Relaxed structures from a DFT study of these cases:
- Hf(NO3)4 adsorbed on amorphous Si3N4 with 4.3 NH2 and 4.3 NH per nm²
- the reaction N-H* + Hf(NO3)4 → N-Hf(NO3)3* + HNO3 on amorphous Si3N4 with 4.3 NH2 and 4.3 NH per nm²

They can include metastable forms and reference structures, such as a clean host or a free molecule. Learned potentials proposed many of the starting structures, and made any amorphous part.

A slab (H28HfN50O12Si31), relaxed in r2SCAN+rVV10 with the first 39 atoms held:
122
Lattice="10.7284 0 0 0.5929 10.8538 0 0 0 30" pbc="T T F"
H 2.188 4.547 6
H 5.754 2.33 6.18
H 10.494 4.26 6.169
H 3.997 7.335 6.398
H 6.981 8.052 6.418
H 3.483 2.948 6.589
H 6.258 10.457 6.727
H 5.228 4.858 6.786
Si 1.007 4.578 6.898
H 1.956 8.568 7.009
H 10.335 1.802 7.178
N 3.734 6.919 7.282
Si 5.192 1.868 7.478
N 3.711 2.662 7.536
N 8.811 6.255 7.483
H 2.967 10.382 7.474
N 5.474 0.144 7.553
H 8.732 0.884 7.606
H 11.187 8.916 7.608
N 0.959 6.191 7.706
Si 7.428 7.49 7.714
N 8.138 0.096 7.828
Si 4.791 5.75 7.882
Si 2.231 7.385 7.867
N 10.335 8.554 8.019
N 1.193 3.546 8.276
Si 10.277 6.88 8.401
N 3.258 10.443 8.433
Si 10.619 2.415 8.501
N 6.178 6.616 8.522
Si 6.696 0.455 8.708
N 6.376 2.136 8.84
Si 2.89 3.427 8.774
Si 9.291 9.658 8.783
Si 8.696 4.95 8.914
N 7.897 8.588 8.904
N 9.094 3.269 8.985
N 3.942 4.813 9.137
N 2.371 7.853 9.543
Si 2.252 0.79 9.619
N 0.531 1.134 9.568
Si 3.485 9.261 9.628
Si 7.492 3.032 9.843
N 9.802 5.951 9.786
N 7.274 4.745 9.89
N 3.082 2.249 9.983
N 4.981 8.636 9.996
Si 6.64 8.926 10.038
Si 6.428 6.205 10.219
N 7.106 10.536 10.345
N 9.648 10.498 10.328
Si 3.929 5.092 10.821
N 3.396 10.547 10.822
Si 10.508 0.289 10.916
Si 1.968 7.056 11.08
N 7.018 7.61 11.116
N 5.014 6.284 11.244
N 2.304 5.343 11.268
N 7.775 2.469 11.463
Si 10.025 5.754 11.455
Si 8.418 10.334 11.525
Si 3.656 2.448 11.604
N 4.644 3.786 11.583
Si 4.723 7.948 11.611
N 11.099 7.084 11.686
N 0.928 9.72 11.706
N 10.515 4.133 11.873
N 3.038 7.983 12.12
N 4.726 1.265 12.236
N 10.467 1.381 12.272
Si 9.409 2.786 12.302
Si 4.358 10.711 12.283
Si 1.454 4.272 12.387
Si 10.616 8.554 12.399
N 8.955 8.862 12.406
N 2.225 2.706 12.542
H 5.104 3.989 12.469
N 8.719 6.041 12.516
Si 6.436 1.778 12.55
Si 7.891 7.514 12.578
N 5.231 9.281 12.608
Si 2.176 9.351 12.817
N 7.357 0.383 12.894
Si 1.26 1.44 13.224
H 8.601 5.361 13.26
N 2.901 10.836 13.334
H 5.777 9.146 13.455
N 6.158 2.888 13.819
H 7.944 10.74 13.771
N 8.964 3.188 13.928
N 1.498 5.135 13.888
H 1.214 7.514 13.945
N 0.967 8.515 13.901
N 6.984 7.645 14.037
H 6.907 3.448 14.198
H 2.442 5.374 14.175
H 6.19 7.035 14.188
H 8.529 2.425 14.44
H 5.422 2.694 14.48
H 9.798 3.43 14.453
H 1.073 4.657 14.674
N 0.801 1.994 14.784
H 7.569 7.61 14.863
H 10.772 1.476 15.208
O 10.2 10.388 15.173
H 1.563 2.011 15.451
O 4.049 6.826 15.54
O 9.717 7.581 15.524
O 3.006 8.743 15.698
N 3.065 7.47 15.783
O 1.948 6.933 16.127
Hf 0.736 8.809 16.132
O 8.002 0.573 16.233
N 9.465 10.603 16.213
N 9.619 6.945 16.655
O 1.583 10.738 16.809
O 8.787 6.116 16.86
O 9.761 9.848 17.199
O 10.504 7.312 17.495
N 2.022 10.274 17.939
O 1.735 9.032 18.101
O 2.026 0.079 18.725

A slab (H28HfN50O12Si31), relaxed in r2SCAN+rVV10 with the first 39 atoms held:
122
Lattice="10.7284 0 0 0.5929 10.8538 0 0 0 30" pbc="T T F"
H 2.188 4.547 6
H 5.754 2.33 6.18
H 10.494 4.26 6.169
H 3.997 7.335 6.398
H 6.981 8.052 6.418
H 3.483 2.948 6.589
H 6.258 10.457 6.727
H 5.228 4.858 6.786
Si 1.007 4.578 6.898
H 1.956 8.568 7.009
H 10.335 1.802 7.178
N 3.734 6.919 7.282
Si 5.192 1.868 7.478
N 3.711 2.662 7.536
N 8.811 6.255 7.483
H 2.967 10.382 7.474
N 5.474 0.144 7.553
H 8.732 0.884 7.606
H 11.187 8.916 7.608
N 0.959 6.191 7.706
Si 7.428 7.49 7.714
N 8.138 0.096 7.828
Si 4.791 5.75 7.882
Si 2.231 7.385 7.867
N 10.335 8.554 8.019
N 1.193 3.546 8.276
Si 10.277 6.88 8.401
N 3.258 10.443 8.433
Si 10.619 2.415 8.501
N 6.178 6.616 8.522
Si 6.696 0.455 8.708
N 6.376 2.136 8.84
Si 2.89 3.427 8.774
Si 9.291 9.658 8.783
Si 8.696 4.95 8.914
N 7.897 8.588 8.904
N 9.094 3.269 8.985
N 3.942 4.813 9.137
N 2.371 7.853 9.543
Si 2.266 0.802 9.608
N 0.547 1.135 9.56
Si 3.475 9.263 9.64
Si 7.5 3.028 9.833
N 9.796 5.967 9.782
N 7.274 4.738 9.89
N 3.085 2.262 9.994
N 4.973 8.639 10.003
Si 6.638 8.917 10.042
Si 6.425 6.198 10.216
N 7.111 10.533 10.339
N 9.669 10.499 10.315
Si 3.909 5.097 10.823
N 3.414 10.579 10.824
Si 10.553 0.231 10.891
Si 1.957 7.072 11.104
N 7.021 7.59 11.103
N 5.008 6.278 11.235
N 2.285 5.342 11.282
N 7.804 2.453 11.448
Si 10.021 5.763 11.441
Si 8.43 10.345 11.506
Si 3.662 2.448 11.615
N 4.619 3.799 11.605
Si 4.71 7.933 11.615
N 11.1 7.069 11.748
N 1.03 9.689 11.661
N 10.504 4.124 11.8
N 4.751 1.274 12.235
N 10.473 1.354 12.244
N 3.04 7.962 12.151
Si 4.418 10.699 12.227
Si 9.426 2.779 12.263
N 8.953 8.871 12.334
Si 1.42 4.25 12.374
Si 10.629 8.601 12.406
Si 6.468 1.783 12.547
N 2.2 2.692 12.548
H 5.123 4.016 12.458
N 8.708 6.031 12.498
Si 7.913 7.527 12.555
N 5.277 9.277 12.565
N 7.397 0.397 12.899
Si 2.171 9.268 12.984
Si 1.249 1.399 13.141
H 8.589 5.36 13.247
N 2.376 -0.001 13.37
H 5.744 9.126 13.454
H 7.823 10.674 13.714
N 6.237 2.917 13.788
N 9.085 3.205 13.907
N 0.76 8.832 13.884
N 1.321 4.766 14.025
N 7.087 7.696 14.042
H 6.972 3.521 14.116
H 0.92 5.681 14.195
H 5.405 2.922 14.353
H 9.86 3.68 14.359
H 6.408 7.029 14.379
H 8.673 2.519 14.525
H 2.188 4.717 14.55
H 0.783 8.259 14.714
H 7.572 8.114 14.823
O 3.27 8.913 14.775
N 0.905 1.48 14.893
H 10.707 1.107 15.089
O 3.511 2.096 15.112
H 0.943 2.424 15.272
O 4.482 7.217 15.447
N 3.365 7.668 15.354
O 5.426 10.483 15.389
Hf 2.661 0.075 15.683
O 2.335 7.13 15.684
N 4.074 2.339 16.257
O 4.685 3.347 16.466
N 5.519 9.75 16.453
O 1.518 9.84 16.506
O 6.538 9.237 16.798
O 3.908 1.407 17.095
O 4.411 9.64 17.089
O 1.547 0.753 17.527
N 1.286 10.651 17.489
O 11.11 10.522 18.25

A slab (H28HfN50O12Si31), relaxed in r2SCAN+rVV10 with the first 39 atoms held:
122
Lattice="10.7284 0 0 0.5929 10.8538 0 0 0 30" pbc="T T F"
H 2.188 4.547 6
H 5.754 2.33 6.18
H 10.494 4.26 6.169
H 3.997 7.335 6.398
H 6.981 8.052 6.418
H 3.483 2.948 6.589
H 6.258 10.457 6.727
H 5.228 4.858 6.786
Si 1.007 4.578 6.898
H 1.956 8.568 7.009
H 10.335 1.802 7.178
N 3.734 6.919 7.282
Si 5.192 1.868 7.478
N 3.711 2.662 7.536
N 8.811 6.255 7.483
H 2.967 10.382 7.474
N 5.474 0.144 7.553
H 8.732 0.884 7.606
H 11.187 8.916 7.608
N 0.959 6.191 7.706
Si 7.428 7.49 7.714
N 8.138 0.096 7.828
Si 4.791 5.75 7.882
Si 2.231 7.385 7.867
N 10.335 8.554 8.019
N 1.193 3.546 8.276
Si 10.277 6.88 8.401
N 3.258 10.443 8.433
Si 10.619 2.415 8.501
N 6.178 6.616 8.522
Si 6.696 0.455 8.708
N 6.376 2.136 8.84
Si 2.89 3.427 8.774
Si 9.291 9.658 8.783
Si 8.696 4.95 8.914
N 7.897 8.588 8.904
N 9.094 3.269 8.985
N 3.942 4.813 9.137
N 2.371 7.853 9.543
Si 2.262 0.799 9.612
N 0.54 1.134 9.557
Si 3.479 9.26 9.637
Si 7.502 3.028 9.835
N 9.797 5.966 9.781
N 7.274 4.738 9.89
N 3.078 2.261 9.996
N 4.978 8.64 10
Si 6.642 8.916 10.043
Si 6.428 6.198 10.215
N 7.107 10.531 10.343
N 9.65 10.503 10.32
Si 3.915 5.098 10.825
N 3.407 10.571 10.83
Si 10.53 0.25 10.884
Si 1.958 7.065 11.101
N 7.038 7.586 11.098
N 5.012 6.282 11.235
N 2.29 5.342 11.283
N 7.811 2.456 11.449
Si 10.019 5.756 11.439
Si 8.421 10.337 11.519
Si 3.663 2.451 11.617
N 4.622 3.801 11.608
Si 4.712 7.937 11.611
N 0.989 9.685 11.618
N 11.099 7.063 11.747
N 10.504 4.119 11.797
N 3.043 7.982 12.128
N 4.761 1.276 12.213
Si 4.431 10.704 12.232
N 10.485 1.349 12.254
Si 9.433 2.774 12.269
Si 1.418 4.253 12.376
Si 10.629 8.586 12.422
N 8.95 8.864 12.377
Si 6.473 1.787 12.548
H 5.111 4.011 12.475
N 8.714 6.024 12.508
N 2.2 2.698 12.554
Si 7.905 7.512 12.564
N 5.288 9.274 12.561
N 7.398 0.398 12.9
Si 2.161 9.321 12.853
Si 1.267 1.394 13.164
H 8.576 5.332 13.234
N 2.979 10.828 13.37
H 5.705 9.115 13.472
H 7.865 10.712 13.746
N 6.247 2.922 13.785
N 9.094 3.197 13.915
N 0.848 8.826 13.86
N 1.285 4.812 14.012
N 7.032 7.621 14.044
H 7.001 3.495 14.127
H 0.761 5.673 14.125
H 5.436 2.874 14.381
H 9.872 3.671 14.363
H 6.479 6.842 14.375
H 8.703 2.497 14.532
H 2.157 4.914 14.524
H 0.911 8.258 14.69
H 7.493 8.069 14.824
N 0.939 1.478 14.914
O 3.668 2.046 14.935
O 3.478 8.951 15.039
H 0.075 0.985 15.132
O 5.481 10.601 15.182
H 0.864 2.417 15.298
O 3.823 4.101 15.638
Hf 2.76 0.212 15.791
N 3.385 2.983 15.802
N 3.89 8.402 16.134
N 5.429 0.304 16.214
O 4.14 7.237 16.223
O 6.616 0.368 16.361
O 1.46 9.955 16.396
O 2.663 2.617 16.742
O 4.575 0.769 17.036
O 4.009 9.251 17.074
N 1.444 10.453 17.588
O 1.791 0.455 17.768
O 0.642 10.157 18.416

A slab (H28HfN50O12Si31), relaxed in r2SCAN+rVV10 with the first 39 atoms held:
122
Lattice="10.7284 0 0 0.5929 10.8538 0 0 0 30" pbc="T T F"
H 2.188 4.547 6
H 5.754 2.33 6.18
H 10.494 4.26 6.169
H 3.997 7.335 6.398
H 6.981 8.052 6.418
H 3.483 2.948 6.589
H 6.258 10.457 6.727
H 5.228 4.858 6.786
Si 1.007 4.578 6.898
H 1.956 8.568 7.009
H 10.335 1.802 7.178
N 3.734 6.919 7.282
Si 5.192 1.868 7.478
N 3.711 2.662 7.536
N 8.811 6.255 7.483
H 2.967 10.382 7.474
N 5.474 0.144 7.553
H 8.732 0.884 7.606
H 11.187 8.916 7.608
N 0.959 6.191 7.706
Si 7.428 7.49 7.714
N 8.138 0.096 7.828
Si 4.791 5.75 7.882
Si 2.231 7.385 7.867
N 10.335 8.554 8.019
N 1.193 3.546 8.276
Si 10.277 6.88 8.401
N 3.258 10.443 8.433
Si 10.619 2.415 8.501
N 6.178 6.616 8.522
Si 6.696 0.455 8.708
N 6.376 2.136 8.84
Si 2.89 3.427 8.774
Si 9.291 9.658 8.783
Si 8.696 4.95 8.914
N 7.897 8.588 8.904
N 9.094 3.269 8.985
N 3.942 4.813 9.137
N 2.371 7.853 9.543
N 0.543 1.129 9.541
Si 2.265 0.793 9.616
Si 3.491 9.257 9.62
Si 7.495 3.029 9.84
N 9.798 5.981 9.796
N 7.273 4.741 9.887
N 3.074 2.26 10.002
N 4.98 8.623 9.993
Si 6.639 8.918 10.039
Si 6.424 6.199 10.219
N 7.097 10.533 10.343
N 9.638 10.525 10.31
Si 3.915 5.091 10.824
N 3.424 10.546 10.808
Si 10.521 0.273 10.87
Si 1.967 7.051 11.1
N 7.018 7.598 11.11
N 5.005 6.282 11.241
N 2.285 5.335 11.263
N 7.791 2.453 11.453
Si 10.017 5.744 11.457
Si 8.417 10.349 11.51
Si 3.647 2.452 11.633
N 4.622 3.796 11.611
Si 4.72 7.941 11.615
N 0.962 9.667 11.567
N 10.512 4.115 11.803
N 0.396 7.043 11.817
N 3.031 7.977 12.146
N 4.748 1.277 12.239
N 10.49 1.349 12.235
Si 9.44 2.76 12.269
N 8.963 8.864 12.35
Si 4.401 10.712 12.256
Si 1.433 4.245 12.388
Si 10.622 8.578 12.377
H 5.1 4.007 12.484
N 8.682 6.012 12.486
Si 6.462 1.782 12.556
N 2.207 2.696 12.586
Si 7.906 7.515 12.561
N 5.258 9.278 12.584
Si 2.187 9.386 12.747
N 7.382 0.384 12.902
Si 1.266 1.379 13.236
H 8.627 5.4 13.292
N 2.951 10.83 13.287
H 5.775 9.119 13.447
N 6.213 2.908 13.816
H 7.931 10.708 13.762
N 9.08 3.153 13.903
N 0.846 8.901 13.924
N 1.367 4.902 13.984
H 1.3 5.911 14.02
N 7.053 7.703 14.038
H 11.256 9.863 14.129
H 7.014 3.4 14.188
H 6.379 7.01 14.334
H 9.774 3.739 14.351
H 8.771 2.427 14.537
H 5.512 2.702 14.511
H 2.108 4.614 14.61
H 7.624 7.969 14.83
N 0.768 1.435 14.86
H 0.132 2.117 15.236
O 9.88 6.939 15.291
H 1.442 1.135 15.549
O 4.472 8.264 15.606
O 9.514 9.553 15.619
O 2.533 7.251 15.674
N 3.29 8.292 15.784
O 9.455 4.969 16.144
N 10.143 5.943 16.081
O 2.636 9.346 16.094
Hf 0.643 8.314 16.155
O 8.711 0.754 16.338
N 9.917 10.583 16.271
O 0.462 6.132 16.774
O 11.062 10.404 16.824
O 10.004 8.185 17.911
O 1.401 8.221 18.22
N 10.965 8.143 18.774
O 10.796 8.048 19.945

A slab (H28HfN50O12Si31), relaxed in r2SCAN+rVV10 with the first 39 atoms held:
122
Lattice="10.7284 0 0 0.5929 10.8538 0 0 0 30" pbc="T T F"
H 2.188 4.547 6
H 5.754 2.33 6.18
H 10.494 4.26 6.169
H 3.997 7.335 6.398
H 6.981 8.052 6.418
H 3.483 2.948 6.589
H 6.258 10.457 6.727
H 5.228 4.858 6.786
Si 1.007 4.578 6.898
H 1.956 8.568 7.009
H 10.335 1.802 7.178
N 3.734 6.919 7.282
Si 5.192 1.868 7.478
N 3.711 2.662 7.536
N 8.811 6.255 7.483
H 2.967 10.382 7.474
N 5.474 0.144 7.553
H 8.732 0.884 7.606
H 11.187 8.916 7.608
N 0.959 6.191 7.706
Si 7.428 7.49 7.714
N 8.138 0.096 7.828
Si 4.791 5.75 7.882
Si 2.231 7.385 7.867
N 10.335 8.554 8.019
N 1.193 3.546 8.276
Si 10.277 6.88 8.401
N 3.258 10.443 8.433
Si 10.619 2.415 8.501
N 6.178 6.616 8.522
Si 6.696 0.455 8.708
N 6.376 2.136 8.84
Si 2.89 3.427 8.774
Si 9.291 9.658 8.783
Si 8.696 4.95 8.914
N 7.897 8.588 8.904
N 9.094 3.269 8.985
N 3.942 4.813 9.137
N 2.371 7.853 9.543
Si 2.253 0.791 9.619
N 0.531 1.13 9.56
Si 3.487 9.26 9.625
Si 7.494 3.031 9.841
N 9.804 5.954 9.786
N 7.274 4.744 9.89
N 3.076 2.253 9.99
N 4.982 8.633 9.991
Si 6.641 8.926 10.039
Si 6.43 6.205 10.218
N 7.106 10.536 10.348
N 9.647 10.493 10.326
Si 3.926 5.092 10.823
N 3.4 10.546 10.818
Si 10.506 0.288 10.907
Si 1.966 7.058 11.082
N 7.024 7.607 11.111
N 5.016 6.283 11.243
N 2.3 5.345 11.274
N 7.78 2.469 11.458
Si 10.029 5.757 11.455
Si 8.418 10.333 11.529
Si 3.64 2.446 11.62
N 4.621 3.789 11.605
Si 4.723 7.946 11.606
N 11.101 7.084 11.704
N 0.931 9.72 11.698
N 10.518 4.137 11.866
N 3.039 7.981 12.12
N 4.732 1.269 12.231
N 10.464 1.379 12.258
Si 9.425 2.783 12.291
Si 4.376 10.71 12.271
Si 1.454 4.265 12.39
Si 10.621 8.561 12.412
N 8.957 8.863 12.412
H 5.094 3.989 12.485
N 8.721 6.044 12.512
Si 6.444 1.777 12.551
N 2.196 2.688 12.556
Si 7.891 7.518 12.576
N 5.242 9.278 12.594
Si 2.182 9.356 12.803
N 7.362 0.382 12.897
Si 1.25 1.389 13.244
H 8.541 5.352 13.227
N 2.932 10.822 13.326
H 5.763 9.128 13.455
N 6.163 2.887 13.823
H 8.022 10.769 13.79
N 9.014 3.171 13.915
N 1.503 5.113 13.908
N 0.971 8.562 13.916
H 1.258 7.576 14.003
N 6.961 7.62 14.019
H 2.416 5.508 14.114
H 6.948 3.376 14.227
H 6.23 6.935 14.169
H 9.552 3.87 14.404
H 8.688 2.452 14.548
H 5.444 2.659 14.494
H 1.225 4.584 14.727
N 0.768 1.6 14.859
H 7.515 7.693 14.863
H 10.783 2.255 15.132
O 9.634 7.53 15.419
O 9.789 10.18 15.368
H 1.438 1.418 15.591
O 9.626 5.388 15.833
N 10.161 6.462 15.867
O 2.759 8.045 15.934
N 3.313 9.198 16.044
O 4.489 9.385 15.977
Hf 0.647 8.854 16.157
O 2.449 10.138 16.217
N 9.326 0.244 16.268
O 8.644 1.23 16.289
O 0.601 6.645 16.366
O 10.84 10.851 17.104
O 9.97 8.455 17.839
O 1.341 8.631 18.243
N 10.895 8.45 18.743
O 10.683 8.292 19.9

A slab (H27HfN49O9Si31), relaxed in r2SCAN+rVV10 with the first 39 atoms held:
117
Lattice="10.7284 0 0 0.5929 10.8538 0 0 0 30" pbc="T T F"
H 2.188 4.547 6
H 5.754 2.33 6.18
H 10.494 4.26 6.169
H 3.997 7.335 6.398
H 6.981 8.052 6.418
H 3.483 2.948 6.589
H 6.258 10.457 6.727
H 5.228 4.858 6.786
Si 1.007 4.578 6.898
H 1.956 8.568 7.009
H 10.335 1.802 7.178
N 3.734 6.919 7.282
Si 5.192 1.868 7.478
N 3.711 2.662 7.536
N 8.811 6.255 7.483
H 2.967 10.382 7.474
N 5.474 0.144 7.553
H 8.732 0.884 7.606
H 11.187 8.916 7.608
N 0.959 6.191 7.706
Si 7.428 7.49 7.714
N 8.138 0.096 7.828
Si 4.791 5.75 7.882
Si 2.231 7.385 7.867
N 10.335 8.554 8.019
N 1.193 3.546 8.276
Si 10.277 6.88 8.401
N 3.258 10.443 8.433
Si 10.619 2.415 8.501
N 6.178 6.616 8.522
Si 6.696 0.455 8.708
N 6.376 2.136 8.84
Si 2.89 3.427 8.774
Si 9.291 9.658 8.783
Si 8.696 4.95 8.914
N 7.897 8.588 8.904
N 9.094 3.269 8.985
N 3.942 4.813 9.137
N 2.371 7.853 9.543
N 0.536 1.131 9.547
Si 2.259 0.794 9.612
Si 3.489 9.254 9.628
Si 7.498 3.033 9.836
N 9.803 5.971 9.79
N 7.272 4.741 9.882
N 3.057 2.267 10.011
N 4.984 8.631 10.01
Si 6.644 8.914 10.041
Si 6.433 6.203 10.219
N 7.089 10.532 10.345
N 9.618 10.526 10.317
Si 3.915 5.1 10.825
N 3.429 10.558 10.806
Si 10.513 0.252 10.862
Si 1.953 7.061 11.104
N 7.049 7.593 11.098
N 5.019 6.279 11.24
N 2.286 5.338 11.283
N 7.793 2.481 11.463
Si 10.02 5.762 11.454
N 0.968 9.652 11.519
Si 8.405 10.339 11.525
Si 3.643 2.456 11.635
N 4.614 3.8 11.617
Si 4.723 7.935 11.621
N 10.509 4.123 11.82
N 11.106 7.063 11.805
N 3.045 7.978 12.119
N 4.739 1.283 12.241
N 10.482 1.343 12.244
Si 4.411 10.705 12.239
Si 9.433 2.773 12.277
Si 1.423 4.264 12.406
N 8.951 8.876 12.41
Si 6.454 1.796 12.545
H 5.088 4.014 12.491
N 8.685 6.007 12.488
Si 10.638 8.608 12.451
N 2.207 2.705 12.62
Si 7.902 7.51 12.577
N 5.278 9.278 12.592
Si 2.161 9.354 12.739
N 7.364 0.404 12.891
Si 1.266 1.361 13.165
H 8.625 5.375 13.275
N 2.942 10.819 13.278
H 5.575 9.096 13.545
N 6.205 2.92 13.815
H 7.866 10.744 13.757
N 9.094 3.161 13.933
N 0.898 8.908 13.878
N 1.321 4.862 14.027
N 7.016 7.528 14.036
H 1 5.818 14.135
H 7.009 3.415 14.176
H 9.819 3.712 14.382
H 6.605 6.677 14.389
H 8.739 2.434 14.542
H 5.542 2.672 14.535
H 2.158 4.749 14.585
H 7.232 8.166 14.789
N 0.804 1.357 14.89
H 10.692 1.887 15.094
O 9.306 0.037 15.253
O 3.202 8.835 15.398
H 1.557 1.738 15.458
Hf 1.229 9.971 15.592
O 8.045 9.847 15.727
N 9.253 9.893 15.721
N 3.917 9.784 15.873
O 5.116 9.776 15.874
O 9.994 8.961 16.164
O 3.222 10.773 16.306
O 1.557 8.954 17.527
O 0.054 0.05 17.562
N 1.075 9.906 18.257
O 1.036 9.862 19.445

A slab (H27HfN49O9Si31), relaxed in r2SCAN+rVV10 with the first 39 atoms held:
117
Lattice="10.7284 0 0 0.5929 10.8538 0 0 0 30" pbc="T T F"
H 2.188 4.547 6
H 5.754 2.33 6.18
H 10.494 4.26 6.169
H 3.997 7.335 6.398
H 6.981 8.052 6.418
H 3.483 2.948 6.589
H 6.258 10.457 6.727
H 5.228 4.858 6.786
Si 1.007 4.578 6.898
H 1.956 8.568 7.009
H 10.335 1.802 7.178
N 3.734 6.919 7.282
Si 5.192 1.868 7.478
N 3.711 2.662 7.536
N 8.811 6.255 7.483
H 2.967 10.382 7.474
N 5.474 0.144 7.553
H 8.732 0.884 7.606
H 11.187 8.916 7.608
N 0.959 6.191 7.706
Si 7.428 7.49 7.714
N 8.138 0.096 7.828
Si 4.791 5.75 7.882
Si 2.231 7.385 7.867
N 10.335 8.554 8.019
N 1.193 3.546 8.276
Si 10.277 6.88 8.401
N 3.258 10.443 8.433
Si 10.619 2.415 8.501
N 6.178 6.616 8.522
Si 6.696 0.455 8.708
N 6.376 2.136 8.84
Si 2.89 3.427 8.774
Si 9.291 9.658 8.783
Si 8.696 4.95 8.914
N 7.897 8.588 8.904
N 9.094 3.269 8.985
N 3.942 4.813 9.137
N 2.371 7.853 9.543
N 0.536 1.131 9.547
Si 2.259 0.794 9.612
Si 3.489 9.254 9.628
Si 7.498 3.033 9.836
N 9.803 5.971 9.79
N 7.272 4.741 9.881
N 3.057 2.268 10.011
N 4.984 8.631 10.011
Si 6.645 8.914 10.041
Si 6.433 6.203 10.218
N 7.089 10.532 10.344
N 9.618 10.526 10.317
Si 3.915 5.1 10.825
N 3.429 10.558 10.806
Si 10.513 0.252 10.862
Si 1.953 7.061 11.104
N 7.049 7.592 11.097
N 5.019 6.279 11.24
N 2.285 5.339 11.283
N 7.793 2.481 11.463
Si 10.02 5.762 11.454
N 0.968 9.653 11.519
Si 8.404 10.339 11.525
Si 3.642 2.457 11.635
N 4.613 3.801 11.617
Si 4.722 7.935 11.622
N 10.509 4.123 11.82
N 11.106 7.063 11.805
N 3.045 7.978 12.12
N 4.739 1.283 12.241
N 10.482 1.343 12.244
Si 4.411 10.705 12.238
Si 9.433 2.773 12.277
Si 1.423 4.264 12.407
N 8.95 8.876 12.41
Si 6.454 1.797 12.545
H 5.088 4.015 12.491
N 8.684 6.007 12.488
Si 10.638 8.608 12.45
N 2.207 2.704 12.62
Si 7.902 7.51 12.577
N 5.278 9.277 12.592
Si 2.161 9.355 12.739
N 7.364 0.405 12.891
Si 1.266 1.361 13.166
H 8.627 5.376 13.277
N 2.942 10.819 13.278
H 5.567 9.096 13.548
N 6.205 2.92 13.815
H 7.862 10.743 13.756
N 9.094 3.16 13.934
N 0.897 8.908 13.877
N 1.324 4.862 14.027
N 7.015 7.525 14.036
H 1.006 5.82 14.136
H 7.01 3.412 14.177
H 9.819 3.711 14.383
H 6.614 6.671 14.392
H 8.741 2.43 14.541
H 5.541 2.672 14.534
H 2.161 4.746 14.584
H 7.226 8.168 14.786
N 0.804 1.355 14.891
H 10.693 1.887 15.095
O 9.304 0.04 15.258
O 3.201 8.834 15.393
H 1.558 1.735 15.459
Hf 1.222 9.966 15.593
O 8.036 9.857 15.718
N 9.244 9.896 15.715
N 3.91 9.783 15.876
O 5.11 9.782 15.876
O 9.979 8.956 16.151
O 3.211 10.765 16.316
O 1.542 8.922 17.513
O 0.04 0.018 17.575
N 1.053 9.861 18.255
O 1.002 9.793 19.442
